BaSrCu6Si2 (P21/m)

This crystal was modelled from BaAu3Si (P4/nmm; itself a constructed crystal) by replacing Au by Cu, then making a 2 + 2 superlattice of Ba and Sr (100) planes (on the ordered crystal's own axes).

Our DFT code relaxed the cell in r2SCAN, with our DFT code's soft PAW datasets, plane waves to 500 eV, Gaussian smearing of 0.1 eV. A copy was also relaxed with the hybrid HSE06 (our DFT code).

Computing times, on virtual CPUs of a shared AMD EPYC server
Method | k-points | One run
r2SCAN (our DFT code) | 6×5×3 | 2.3 min on 2 CPUs
r2SCAN (VASP) | 6×5×3 | not given
r2SCAN+SOC (our DFT code) | 6×5×3 | 3.4 min on 8 CPUs
HSE06 (our DFT code) | 6×5×3 | 7 min on 12 CPUs
One run is the wall time to compute the 20-atom cell from scratch, at fixed geometry with those k-points, plus any analysis of its bands, orbitals and charges, which differs between methods.

A machine-learned potential finds that this structure, once disturbed, distorts and gains at least 11 meV per atom. HSE06 tends to make a metal's bands too wide and its moments too large, so a GGA is often nearer to measurement. The density of states is a broadened average over interpolated bands, and can be 20% or more from the value at the Fermi level itself.

The crystal is monoclinic (P21/m). Its primitive cell in POSCAR format:
BaSrCu6Si2
1.0
0 -4.8653 0.0102
-6.1391 0 0
0 0.0252 -12.2235
Si Sr Ba Cu
4 2 2 12
Direct
0.7141 0 0.7519
0.7089 0 0.2467
0.2859 0.5 0.9981
0.2911 0.5 0.5033
0.0021 0 0.9924
0.9979 0.5 0.7576
0.9962 0 0.5054
0.0038 0.5 0.2446
0.2165 0 0.7517
0.2181 0 0.245
0.7835 0.5 0.9983
0.7819 0.5 0.505
0.5 0.75 0.875
0.5 0.75 0.375
0.4994 0.7181 0.6456
0.5006 0.7819 0.1044
0.4994 0.2819 0.6456
0.5006 0.2181 0.1044
0.5 0.25 0.875
0.5 0.25 0.375

Property | Method and value
Formation energy (eV/atom) | r2SCAN gives −0.175, HSE06 gives −0.186
Volume per atom (Å³) | r2SCAN gives 18.25, HSE06 gives 18.85
Density of states within 0.4 eV of E_F (states/eV per atom) | r2SCAN gives 0.42, HSE06 gives 0.38

It has no band gap in r2SCAN. It has none in HSE06 either.

At 0 K, PBEsol in our DFT code finds no imaginary vibration at the zone centre, though the machine-learned potential SevenNet-0 finds it unstable, with imaginary vibration in a supercell of 80 atoms (down to 30i cm⁻¹).